Relaxed structures from a DFT study of the reaction O-H* + ZrCl4 → O-ZrCl3* + HCl (first ligand exchange) on hydroxylated β-Ga2O3(010), with 5.8 terminal OH and 5.8 bridging OH per nm²

They can include metastable forms and reference structures, such as a clean host or a free molecule. Learned potentials proposed many of the starting structures, and made any amorphous part.

A slab (Cl4Ga48H32O88Zr), relaxed in r2SCAN+rVV10 with the first 64 atoms held:
173
Lattice="11.595 0 0 -2.9132 11.8541 0 0 0 27.5" pbc="T T F"
H 0.086 2.013 6
H 5.876 2.017 6.003
H 3.481 5.823 6.08
H 9.279 5.826 6.08
H 0.776 6.104 6.14
H 6.575 6.106 6.142
H 3.143 9.469 6.338
H 8.938 9.467 6.337
O 2.661 6.245 6.365
O 8.458 6.245 6.366
O -0.102 5.953 6.536
O 5.697 5.956 6.537
O 2.764 10.25 6.752
O 8.56 10.249 6.751
O -0.211 1.915 6.909
O 5.583 1.913 6.912
H -0.789 7.461 7.334
H 5.008 7.463 7.335
H 4.661 0.448 7.402
H 10.461 0.448 7.402
H -1.98 11.414 7.382
H 3.818 11.414 7.382
H 4.384 3.201 7.571
H 10.173 3.206 7.567
Ga 0.117 4.928 8.009
Ga 5.914 4.929 8.009
Ga 2.827 6.977 7.999
Ga 8.624 6.977 8
O 1.466 0.061 8.066
O 7.263 0.061 8.067
O -1.32 7.886 8.054
O 4.477 7.888 8.054
O 1.3 11.826 8.139
O 7.098 11.827 8.137
O 1.547 3.789 8.156
O 7.344 3.789 8.156
O 4.306 3.982 8.152
O 10.102 3.982 8.155
O 1.374 8.075 8.207
O 7.172 8.075 8.207
Ga 1.709 9.922 8.244
Ga 7.506 9.922 8.243
Ga 1.116 1.959 8.26
Ga 6.912 1.959 8.261
Ga 2.921 4.041 9.534
Ga 8.717 4.042 9.535
Ga 4.236 1.048 9.645
Ga 10.034 1.049 9.644
O 2.686 2.036 9.598
O 8.483 2.036 9.598
O 0.06 5.902 9.586
O 5.857 5.903 9.587
O 2.857 5.961 9.554
O 8.654 5.961 9.555
Ga -0.029 7.827 9.558
Ga 5.768 7.827 9.558
O 0.17 9.835 9.603
O 5.967 9.835 9.604
Ga -1.381 10.825 9.586
Ga 4.416 10.825 9.586
O 2.834 9.941 9.747
O 8.632 9.941 9.747
O 0.026 1.931 9.768
O 5.823 1.93 9.769
O -1.281 7.878 11.044
O 1.537 3.854 11.128
O 7.338 3.857 11.131
O 4.144 3.991 11.055
O 9.939 3.985 11.067
Ga -0.046 4.843 11.077
Ga 5.763 4.844 11.076
Ga 2.904 6.997 11.075
Ga 8.701 7.013 11.059
O 4.511 7.873 11.053
O 1.336 8.007 11.139
O 7.127 8.009 11.138
O 4.278 0.045 11.188
O 10.068 0.047 11.184
Ga 1.327 1.868 11.217
Ga 7.123 1.881 11.216
Ga 1.555 9.989 11.216
Ga 7.344 9.991 11.207
O -1.398 11.813 11.156
O 4.391 11.819 11.153
Ga 2.951 4.05 12.55
O 8.561 2.074 12.645
Ga 8.775 4.061 12.6
O 0.051 5.888 12.592
O 5.836 5.889 12.598
O 2.824 5.974 12.608
O 8.606 5.978 12.576
Ga -0.098 7.807 12.565
Ga 5.682 7.812 12.58
O 0.107 9.796 12.648
O 5.896 9.795 12.634
Ga 4.345 1.071 12.724
Ga 10.135 1.08 12.717
O 0.156 1.932 12.726
O 5.95 1.951 12.731
O 2.767 2.064 12.653
O 2.721 9.916 12.746
O 8.518 9.928 12.727
Ga -1.466 10.801 12.705
Ga 4.326 10.802 12.698
O 4.232 4.018 14.027
O -1.377 7.85 14.011
O 10.005 4.061 14.087
Ga 5.828 4.849 14.102
Ga 0.025 4.886 14.127
Ga 2.841 6.995 14.143
Ga 8.631 6.99 14.097
O 4.461 7.806 14.085
O 4.276 0.035 14.244
O 10.082 0.047 14.227
Ga 7.214 1.896 14.225
O 1.575 3.868 14.162
O 7.399 3.919 14.172
O 1.275 7.952 14.181
O 7.072 7.973 14.165
Ga 1.451 9.959 14.235
Ga 7.266 9.999 14.21
O 4.351 11.836 14.224
Ga 1.367 1.869 14.251
O -1.434 11.815 14.254
Ga 3.099 3.928 15.481
O 5.839 9.792 15.537
O 0.01 1.967 15.648
O 5.816 2.009 15.604
O 2.771 2.114 15.627
O 8.583 2.115 15.578
O 2.866 5.813 15.603
O 8.553 5.942 15.647
O 0.142 5.967 15.643
Ga -0.304 7.86 15.552
Ga 5.642 7.959 15.574
O 0.05 9.7 15.591
Ga 8.884 3.981 15.662
O 5.91 5.914 15.7
O 2.748 9.908 15.741
O 8.55 9.902 15.716
Ga 4.24 1.021 15.812
Ga 10.009 1.006 15.819
Ga -1.4 10.806 15.819
Ga 4.376 10.862 15.796
H 6.894 5.885 15.894
H -0.099 2.774 16.194
H -0.36 5.48 16.35
H 6.164 2.452 16.401
H 2.503 6.143 16.446
H 9.067 6.465 16.353
H 2.213 10.301 16.469
H 8.013 10.275 16.457
O 10.359 4.068 16.841
O 4.336 7.582 16.925
O -1.422 7.488 16.975
O 4.188 4.019 17.091
O 4.461 0.035 17.302
O 7.342 11.823 17.271
H -1.842 8.22 17.434
O -1.21 11.566 17.431
O 4.545 11.574 17.431
H 4.022 8.311 17.471
Cl 7.19 4.028 17.621
H 0.875 0.095 17.746
H 0.671 11.728 17.698
H 6.487 11.672 17.708
H 6.62 0.05 17.78
H 3.827 3.447 17.78
H 10.103 4.097 17.768
Cl 7.001 7.603 17.778
Zr 5.083 5.811 17.906
Cl 2.741 6.04 18.725
Cl 5.669 5.541 20.161

A slab (Cl4Ga48H32O88Zr), relaxed in r2SCAN+rVV10 with the first 64 atoms held:
173
Lattice="11.595 0 0 -2.9132 11.8541 0 0 0 27.5" pbc="T T F"
H 0.086 2.013 6
H 5.876 2.017 6.003
H 3.481 5.823 6.08
H 9.279 5.826 6.08
H 0.776 6.104 6.14
H 6.575 6.106 6.142
H 3.143 9.469 6.338
H 8.938 9.467 6.337
O 2.661 6.245 6.365
O 8.458 6.245 6.366
O -0.102 5.953 6.536
O 5.697 5.956 6.537
O 2.764 10.25 6.752
O 8.56 10.249 6.751
O -0.211 1.915 6.909
O 5.583 1.913 6.912
H -0.789 7.461 7.334
H 5.008 7.463 7.335
H 4.661 0.448 7.402
H 10.461 0.448 7.402
H -1.98 11.414 7.382
H 3.818 11.414 7.382
H 4.384 3.201 7.571
H 10.173 3.206 7.567
Ga 0.117 4.928 8.009
Ga 5.914 4.929 8.009
Ga 2.827 6.977 7.999
Ga 8.624 6.977 8
O 1.466 0.061 8.066
O 7.263 0.061 8.067
O -1.32 7.886 8.054
O 4.477 7.888 8.054
O 1.3 11.826 8.139
O 7.098 11.827 8.137
O 1.547 3.789 8.156
O 7.344 3.789 8.156
O 4.306 3.982 8.152
O 10.102 3.982 8.155
O 1.374 8.075 8.207
O 7.172 8.075 8.207
Ga 1.709 9.922 8.244
Ga 7.506 9.922 8.243
Ga 1.116 1.959 8.26
Ga 6.912 1.959 8.261
Ga 2.921 4.041 9.534
Ga 8.717 4.042 9.535
Ga 4.236 1.048 9.645
Ga 10.034 1.049 9.644
O 2.686 2.036 9.598
O 8.483 2.036 9.598
O 0.06 5.902 9.586
O 5.857 5.903 9.587
O 2.857 5.961 9.554
O 8.654 5.961 9.555
Ga -0.029 7.827 9.558
Ga 5.768 7.827 9.558
O 0.17 9.835 9.603
O 5.967 9.835 9.604
Ga -1.381 10.825 9.586
Ga 4.416 10.825 9.586
O 2.834 9.941 9.747
O 8.632 9.941 9.747
O 0.026 1.931 9.768
O 5.823 1.93 9.769
O 4.514 7.884 11.04
O 1.54 3.855 11.131
O 7.335 3.851 11.129
O 4.144 3.981 11.06
O 9.944 3.987 11.055
Ga -0.034 4.845 11.079
Ga 5.754 4.841 11.075
Ga 2.904 7.014 11.058
Ga 8.699 7.006 11.065
O -1.285 7.873 11.057
O 1.329 8.009 11.141
O 7.131 8.014 11.135
O 4.271 0.046 11.185
O 10.076 0.049 11.19
Ga 1.326 1.877 11.216
Ga 7.123 1.869 11.221
Ga 1.547 9.989 11.211
Ga 7.349 9.995 11.215
O -1.407 11.816 11.154
O 4.397 11.816 11.156
O 2.766 2.065 12.643
Ga 8.757 4.049 12.554
Ga 2.978 4.053 12.588
O 0.045 5.886 12.603
O 5.843 5.896 12.581
O 2.814 5.973 12.571
O 8.615 5.969 12.583
Ga -0.118 7.807 12.588
Ga 5.693 7.818 12.562
O 0.092 9.788 12.642
O 5.898 9.81 12.645
Ga 4.343 1.074 12.722
Ga 10.144 1.069 12.731
O 0.157 1.945 12.734
O 5.959 1.93 12.736
O 8.568 2.066 12.661
O 2.714 9.934 12.735
O 8.514 9.92 12.749
Ga -1.474 10.802 12.701
Ga 4.323 10.812 12.711
O 10.045 4.024 14.032
O 4.403 7.873 14
O 4.225 4.041 14.061
Ga 0.047 4.85 14.113
Ga 5.83 4.887 14.109
Ga 2.832 6.989 14.089
Ga 8.611 6.989 14.109
O -1.347 7.778 14.099
O 4.274 0.034 14.231
Ga 1.418 1.888 14.227
O 1.618 3.916 14.169
O 7.39 3.891 14.161
O 1.268 7.962 14.17
O 7.053 7.961 14.153
Ga 1.455 9.983 14.22
Ga 7.239 9.966 14.236
O -1.45 11.826 14.234
O 10.072 0.045 14.261
Ga 7.184 1.888 14.261
O 4.369 11.828 14.26
Ga 8.922 3.989 15.5
Ga 5.482 7.86 15.539
O 0.016 9.753 15.549
O 0.018 2.027 15.604
O 5.815 1.963 15.649
O 2.793 2.112 15.573
O 8.581 2.165 15.644
Ga 3.122 3.971 15.623
O 2.773 5.933 15.644
O 8.559 5.853 15.591
O 5.875 5.974 15.609
Ga -0.173 7.914 15.591
O 5.841 9.697 15.592
O 0.169 5.895 15.725
O 2.744 9.912 15.723
O 8.537 9.882 15.749
Ga 4.217 1 15.816
Ga 10.032 1.049 15.825
Ga -1.433 10.843 15.803
Ga 4.395 10.811 15.819
H 1.168 5.889 15.863
H 5.706 2.766 16.2
H 5.414 5.48 16.334
H 8.947 6.349 16.345
H 3.299 6.469 16.342
H 0.386 2.429 16.412
H 2.21 10.299 16.461
H 8 10.293 16.467
O 4.566 4.055 16.836
O -1.47 7.395 16.962
O 4.355 7.493 16.964
O 9.989 4.128 17.127
O 10.267 0.023 17.289
O 1.536 11.814 17.27
H 3.923 8.226 17.412
O -1.26 11.599 17.417
O 4.594 11.577 17.427
H -1.876 8.08 17.508
Cl 1.434 3.959 17.641
H 6.683 0.111 17.746
Cl 1.22 7.697 17.741
H 0.677 11.673 17.704
H 6.483 11.725 17.699
H 0.807 0.043 17.775
H 9.452 3.759 17.843
H 4.293 4.074 17.759
Zr -0.446 5.753 18.065
Cl 8.995 5.947 19.208
Cl 0.457 5.621 20.24

A slab (Cl4Ga48H32O88Zr), relaxed in r2SCAN+rVV10 with the first 64 atoms held:
173
Lattice="11.595 0 0 -2.9132 11.8541 0 0 0 27.5" pbc="T T F"
H 0.086 2.013 6
H 5.876 2.017 6.003
H 3.481 5.823 6.08
H 9.279 5.826 6.08
H 0.776 6.104 6.14
H 6.575 6.106 6.142
H 3.143 9.469 6.338
H 8.938 9.467 6.337
O 2.661 6.245 6.365
O 8.458 6.245 6.366
O -0.102 5.953 6.536
O 5.697 5.956 6.537
O 2.764 10.25 6.752
O 8.56 10.249 6.751
O -0.211 1.915 6.909
O 5.583 1.913 6.912
H -0.789 7.461 7.334
H 5.008 7.463 7.335
H 4.661 0.448 7.402
H 10.461 0.448 7.402
H -1.98 11.414 7.382
H 3.818 11.414 7.382
H 4.384 3.201 7.571
H 10.173 3.206 7.567
Ga 0.117 4.928 8.009
Ga 5.914 4.929 8.009
Ga 2.827 6.977 7.999
Ga 8.624 6.977 8
O 1.466 0.061 8.066
O 7.263 0.061 8.067
O -1.32 7.886 8.054
O 4.477 7.888 8.054
O 1.3 11.826 8.139
O 7.098 11.827 8.137
O 1.547 3.789 8.156
O 7.344 3.789 8.156
O 4.306 3.982 8.152
O 10.102 3.982 8.155
O 1.374 8.075 8.207
O 7.172 8.075 8.207
Ga 1.709 9.922 8.244
Ga 7.506 9.922 8.243
Ga 1.116 1.959 8.26
Ga 6.912 1.959 8.261
Ga 2.921 4.041 9.534
Ga 8.717 4.042 9.535
Ga 4.236 1.048 9.645
Ga 10.034 1.049 9.644
O 2.686 2.036 9.598
O 8.483 2.036 9.598
O 0.06 5.902 9.586
O 5.857 5.903 9.587
O 2.857 5.961 9.554
O 8.654 5.961 9.555
Ga -0.029 7.827 9.558
Ga 5.768 7.827 9.558
O 0.17 9.835 9.603
O 5.967 9.835 9.604
Ga -1.381 10.825 9.586
Ga 4.416 10.825 9.586
O 2.834 9.941 9.747
O 8.632 9.941 9.747
O 0.026 1.931 9.768
O 5.823 1.93 9.769
O 9.947 3.976 11.049
O -1.29 7.887 11.043
O 4.511 7.876 11.045
O 1.541 3.85 11.138
O 7.34 3.848 11.131
O 4.148 3.985 11.052
Ga -0.037 4.838 11.07
Ga 5.763 4.845 11.081
Ga 2.899 7.004 11.072
Ga 8.702 7.003 11.074
O 1.328 8.016 11.137
O 7.132 8.009 11.142
O 4.398 11.816 11.149
O 4.272 0.046 11.186
O 10.076 0.045 11.187
Ga 1.329 1.877 11.221
Ga 7.128 1.872 11.212
Ga 1.544 9.989 11.207
Ga 7.345 9.987 11.213
O -1.404 11.821 11.15
Ga 8.782 4.048 12.566
Ga 2.988 4.057 12.576
O 0.039 5.902 12.57
O 5.853 5.884 12.596
O 2.81 5.974 12.595
O 8.628 5.965 12.594
Ga -0.128 7.819 12.573
Ga 5.683 7.8 12.574
O 5.898 9.794 12.646
Ga 4.351 1.066 12.723
Ga 10.156 1.055 12.731
O 5.969 1.92 12.739
O 8.577 2.048 12.651
O 2.776 2.061 12.656
O 0.085 9.815 12.651
O 2.697 9.947 12.738
O 8.506 9.947 12.749
Ga -1.484 10.825 12.703
Ga 4.321 10.79 12.684
O 0.171 1.922 12.751
O 4.27 3.997 14.017
O 10.091 3.988 14.009
O -1.417 7.861 14.029
O 4.408 7.859 14.016
O 7.452 3.913 14.147
Ga 0.075 4.894 14.089
Ga 5.867 4.864 14.129
Ga 2.806 7 14.129
Ga 8.604 6.952 14.145
O 1.225 7.957 14.143
Ga 7.238 1.886 14.218
O 1.623 3.904 14.178
O 7.057 7.944 14.174
Ga 7.253 9.945 14.237
Ga 1.418 9.965 14.222
O -1.431 11.846 14.248
O 4.372 11.805 14.234
O 4.28 0.048 14.268
O 10.075 0.028 14.265
Ga 1.428 1.917 14.253
Ga 8.987 3.993 15.517
Ga -0.304 7.854 15.545
O 5.876 2.05 15.612
O 8.584 2.147 15.613
O 2.802 2.175 15.636
Ga 3.199 4.036 15.565
O 2.821 5.934 15.638
O 5.885 5.925 15.64
O 0.089 5.958 15.601
Ga 5.501 7.825 15.555
O 0.052 9.702 15.612
O 5.874 9.688 15.602
O 2.779 9.809 15.623
O 0.068 1.947 15.73
O 8.652 5.882 15.679
Ga 4.383 10.729 15.727
Ga 10.031 1.041 15.802
Ga 4.283 1.113 15.772
O 8.572 9.924 15.755
Ga -1.377 10.831 15.794
H -0.088 2.782 16.225
H -0.344 5.48 16.343
H 5.382 5.457 16.369
H 3.322 6.408 16.365
H 9.159 6.388 16.379
H 6.283 2.194 16.495
H 2.395 9.678 16.516
H 8.021 10.247 16.497
O 10.322 4 16.857
O 4.283 4.333 17.009
O -1.363 7.502 17.019
O 4.416 7.534 16.999
H 1.48 0.808 17.229
O 4.354 11.602 17.332
O -1.139 11.748 17.336
O 7.04 11.825 17.278
O 4.404 0.274 17.392
H 3.469 0.016 17.621
H 4.589 3.627 17.591
H -1.609 8.233 17.591
H 4.139 8.238 17.598
H 5.299 11.736 17.59
H 10.026 4.01 17.772
H 10.425 0.306 18.048
Cl 6.423 2.449 18.613
Cl 2.393 9.48 18.699
Zr 5.869 0.032 19.024
Cl 4.848 11.54 20.417
Cl 4.145 0.446 20.582

A slab (Cl4Ga48H32O88Zr), relaxed in r2SCAN+rVV10 with the first 64 atoms held:
173
Lattice="11.595 0 0 -2.9132 11.8541 0 0 0 27.5" pbc="T T F"
H 0.086 2.013 6
H 5.876 2.017 6.003
H 3.481 5.823 6.08
H 9.279 5.826 6.08
H 0.776 6.104 6.14
H 6.575 6.106 6.142
H 3.143 9.469 6.338
H 8.938 9.467 6.337
O 2.661 6.245 6.366
O 8.458 6.245 6.366
O -0.102 5.953 6.536
O 5.697 5.956 6.538
O 2.764 10.25 6.752
O 8.56 10.249 6.75
O -0.211 1.915 6.909
O 5.583 1.913 6.912
H -0.789 7.461 7.334
H 5.008 7.463 7.335
H 4.661 0.448 7.402
H 10.461 0.448 7.402
H -1.98 11.414 7.382
H 3.818 11.414 7.382
H 4.384 3.201 7.571
H 10.173 3.206 7.567
Ga 0.117 4.928 8.009
Ga 5.914 4.929 8.009
Ga 2.827 6.977 7.999
Ga 8.624 6.977 8
O 1.466 0.061 8.066
O 7.262 0.062 8.067
O -1.32 7.886 8.054
O 4.476 7.888 8.054
O 1.3 11.826 8.138
O 7.098 11.827 8.137
O 1.547 3.789 8.156
O 7.344 3.789 8.156
O 4.306 3.982 8.152
O 10.102 3.982 8.155
O 1.374 8.075 8.206
O 7.172 8.075 8.206
Ga 1.709 9.922 8.244
Ga 7.506 9.922 8.244
Ga 1.116 1.959 8.26
Ga 6.912 1.959 8.261
Ga 2.921 4.041 9.534
Ga 8.717 4.042 9.535
Ga 4.236 1.048 9.644
Ga 10.034 1.049 9.644
O 2.686 2.036 9.598
O 8.483 2.036 9.598
O 0.06 5.902 9.586
O 5.857 5.903 9.587
O 2.857 5.961 9.554
O 8.654 5.961 9.554
Ga -0.03 7.827 9.558
Ga 5.768 7.827 9.558
O 0.17 9.834 9.603
O 5.967 9.835 9.604
Ga -1.381 10.825 9.586
Ga 4.416 10.825 9.586
O 2.834 9.941 9.747
O 8.632 9.941 9.747
O 0.026 1.931 9.768
O 5.823 1.93 9.769
O 9.947 3.976 11.049
O -1.29 7.887 11.043
O 4.511 7.876 11.045
O 1.541 3.849 11.138
O 7.34 3.848 11.131
O 4.149 3.985 11.052
Ga -0.036 4.838 11.069
Ga 5.763 4.845 11.081
Ga 2.899 7.004 11.072
Ga 8.702 7.002 11.074
O 1.328 8.016 11.137
O 7.132 8.009 11.142
O 4.398 11.816 11.149
O 4.272 0.046 11.186
O 10.076 0.045 11.187
Ga 1.329 1.877 11.221
Ga 7.128 1.872 11.212
Ga 1.544 9.989 11.207
Ga 7.346 9.986 11.214
O -1.404 11.821 11.15
Ga 8.782 4.048 12.565
Ga 2.988 4.057 12.576
O 0.039 5.901 12.569
O 5.853 5.884 12.596
O 2.811 5.973 12.595
O 8.628 5.964 12.594
Ga -0.127 7.819 12.573
Ga 5.683 7.8 12.574
O 5.898 9.794 12.646
Ga 4.351 1.066 12.722
Ga 10.156 1.055 12.732
O 5.969 1.92 12.739
O 8.577 2.048 12.651
O 2.776 2.061 12.656
O 0.085 9.815 12.651
O 2.697 9.947 12.738
O 8.506 9.946 12.749
Ga -1.484 10.824 12.703
Ga 4.322 10.79 12.684
O 0.171 1.922 12.751
O 4.27 3.997 14.016
O 10.091 3.987 14.009
O -1.417 7.861 14.029
O 4.408 7.858 14.016
O 7.452 3.912 14.147
Ga 0.075 4.893 14.088
Ga 5.867 4.863 14.129
Ga 2.806 7.001 14.128
Ga 8.605 6.952 14.145
O 1.225 7.957 14.142
Ga 7.238 1.886 14.218
O 1.623 3.903 14.178
O 7.056 7.944 14.174
Ga 7.253 9.944 14.238
Ga 1.418 9.965 14.222
O -1.43 11.845 14.248
O 4.372 11.804 14.234
O 4.281 0.048 14.268
O 10.074 0.027 14.264
Ga 1.428 1.916 14.253
Ga 8.988 3.993 15.517
Ga -0.304 7.854 15.544
O 5.876 2.049 15.612
O 8.584 2.147 15.613
O 2.802 2.175 15.636
Ga 3.199 4.035 15.564
O 2.821 5.933 15.637
O 5.885 5.925 15.64
O 0.089 5.958 15.599
Ga 5.501 7.825 15.555
O 0.053 9.702 15.612
O 5.874 9.687 15.601
O 2.779 9.809 15.623
O 0.068 1.947 15.731
O 8.652 5.881 15.68
Ga 4.383 10.729 15.727
Ga 10.031 1.04 15.802
Ga 4.283 1.113 15.772
O 8.572 9.924 15.755
Ga -1.377 10.83 15.793
H -0.089 2.782 16.225
H -0.342 5.48 16.342
H 5.382 5.457 16.369
H 3.321 6.407 16.365
H 9.158 6.387 16.38
H 6.281 2.196 16.496
H 2.395 9.676 16.516
H 8.022 10.248 16.496
O 10.323 3.999 16.856
O 4.282 4.333 17.008
O -1.36 7.502 17.02
O 4.414 7.535 16.998
H 1.478 0.807 17.228
O 4.353 11.6 17.333
O -1.141 11.747 17.336
O 7.039 11.822 17.278
O 4.403 0.272 17.392
H 3.468 0.015 17.621
H 4.586 3.628 17.592
H -1.599 8.23 17.597
H 4.139 8.237 17.599
H 5.297 11.734 17.591
H 10.028 4.01 17.772
H 10.423 0.303 18.048
Cl 6.417 2.447 18.616
Cl 2.392 9.477 18.699
Zr 5.867 0.029 19.024
Cl 4.846 11.539 20.418
Cl 4.143 0.44 20.583

A slab (Cl3Ga48H31O88Zr), relaxed in r2SCAN+rVV10 with the first 64 atoms held:
171
Lattice="11.595 0 0 -2.9132 11.8541 0 0 0 27.5" pbc="T T F"
H 0.086 2.013 6
H 5.876 2.017 6.003
H 3.481 5.823 6.08
H 9.279 5.826 6.08
H 0.776 6.104 6.14
H 6.575 6.106 6.142
H 3.143 9.469 6.338
H 8.938 9.467 6.337
O 2.661 6.245 6.365
O 8.458 6.245 6.366
O -0.102 5.953 6.536
O 5.697 5.956 6.537
O 2.764 10.25 6.752
O 8.56 10.249 6.751
O -0.211 1.915 6.909
O 5.583 1.913 6.912
H -0.789 7.461 7.334
H 5.008 7.463 7.335
H 4.661 0.448 7.402
H 10.461 0.448 7.402
H -1.98 11.414 7.382
H 3.818 11.414 7.382
H 4.384 3.201 7.571
H 10.173 3.206 7.567
Ga 0.117 4.928 8.009
Ga 5.914 4.929 8.009
Ga 2.827 6.977 7.999
Ga 8.624 6.977 8
O 1.466 0.061 8.066
O 7.263 0.061 8.067
O -1.32 7.886 8.054
O 4.477 7.888 8.054
O 1.3 11.826 8.139
O 7.098 11.827 8.137
O 1.547 3.789 8.156
O 7.344 3.789 8.156
O 4.306 3.982 8.152
O 10.102 3.982 8.155
O 1.374 8.075 8.207
O 7.172 8.075 8.207
Ga 1.709 9.922 8.244
Ga 7.506 9.922 8.243
Ga 1.116 1.959 8.26
Ga 6.912 1.959 8.261
Ga 2.921 4.041 9.534
Ga 8.717 4.042 9.535
Ga 4.236 1.048 9.645
Ga 10.034 1.049 9.644
O 2.686 2.036 9.598
O 8.483 2.036 9.598
O 0.06 5.902 9.586
O 5.857 5.903 9.587
O 2.857 5.961 9.554
O 8.654 5.961 9.555
Ga -0.029 7.827 9.558
Ga 5.768 7.827 9.558
O 0.17 9.835 9.603
O 5.967 9.835 9.604
Ga -1.381 10.825 9.586
Ga 4.416 10.825 9.586
O 2.834 9.941 9.747
O 8.632 9.941 9.747
O 0.026 1.931 9.768
O 5.823 1.93 9.769
O -1.294 7.876 11.041
O 4.512 7.879 11.049
O 1.543 3.849 11.132
O 7.34 3.851 11.133
O 4.151 3.981 11.051
O 9.949 3.981 11.05
Ga -0.032 4.839 11.07
Ga 5.761 4.847 11.081
Ga 2.904 7.006 11.068
Ga 8.692 6.999 11.078
O 1.329 8.011 11.135
O 7.126 8.008 11.14
O 4.274 0.046 11.184
O 10.074 0.048 11.188
Ga 1.328 1.874 11.218
Ga 7.128 1.872 11.217
Ga 1.547 9.991 11.207
Ga 7.343 9.987 11.209
O -1.405 11.818 11.153
O 4.394 11.817 11.153
O 2.774 2.057 12.646
Ga 2.991 4.052 12.573
Ga 8.78 4.05 12.559
O 0.047 5.891 12.58
O 5.843 5.891 12.595
O 2.821 5.971 12.587
O 8.619 5.966 12.605
Ga -0.124 7.81 12.556
Ga 5.675 7.809 12.59
O 0.087 9.801 12.645
O 5.893 9.802 12.641
Ga 4.352 1.069 12.72
Ga 10.152 1.06 12.732
O 5.97 1.923 12.747
O 8.576 2.06 12.655
O 2.704 9.942 12.736
O 8.499 9.938 12.738
Ga -1.486 10.808 12.7
Ga 4.321 10.806 12.703
O 0.17 1.929 12.752
O 4.286 3.982 14.018
O 10.079 3.998 14.026
O -1.41 7.838 14.024
O 4.396 7.873 14.042
Ga 0.082 4.859 14.09
Ga 5.857 4.89 14.133
Ga 2.811 6.99 14.118
O 1.239 7.963 14.142
O 4.271 0.049 14.245
Ga 1.443 1.891 14.234
Ga 7.224 1.879 14.237
O 1.643 3.898 14.156
O 7.42 3.899 14.158
Ga 8.586 6.972 14.155
O 7.025 7.941 14.166
Ga 1.433 9.982 14.214
Ga 7.22 9.962 14.221
O 4.396 11.815 14.246
O 10.098 0.041 14.266
O -1.417 11.813 14.251
Ga 3.19 4.02 15.546
Ga 8.918 4.008 15.484
Ga -0.263 7.85 15.481
O 2.822 2.159 15.619
O 8.635 2.168 15.616
O 2.802 5.918 15.62
O 0.101 5.957 15.592
Ga 5.489 7.856 15.596
O 0.047 9.694 15.617
O 5.848 9.719 15.589
O 8.597 9.788 15.63
O 0.112 2.003 15.72
O 5.913 1.959 15.733
O 5.859 5.941 15.655
O 8.665 5.929 15.686
O 2.727 9.913 15.689
Ga 4.263 1.042 15.813
Ga 10.074 1.044 15.823
Ga -1.42 10.789 15.798
Ga 4.382 10.784 15.803
H -0.299 5.485 16.347
H 3.293 6.431 16.332
H 5.341 5.446 16.357
H 6.467 1.631 16.473
H 0.663 1.713 16.472
H 8.109 9.738 16.468
H 2.191 10.202 16.454
O 4.197 7.703 16.927
O 4.234 4.349 17.026
O 10.006 4.408 17.064
O -1.241 7.628 17.123
O 4.368 0.023 17.302
O -1.444 11.748 17.327
O 4.401 11.846 17.274
O 10.235 0.162 17.381
H 4.696 3.612 17.435
H 10.172 3.716 17.716
Zr 8.809 6.177 17.719
H -2.332 11.722 17.721
H 0.579 11.809 17.715
H 4.583 7.497 17.783
H 3.604 11.71 17.805
H 6.445 11.852 17.76
H -0.875 8.118 17.869
Cl 7.223 8.024 17.965
Cl 7.206 4.432 18.256
Cl 10.022 6.158 19.786
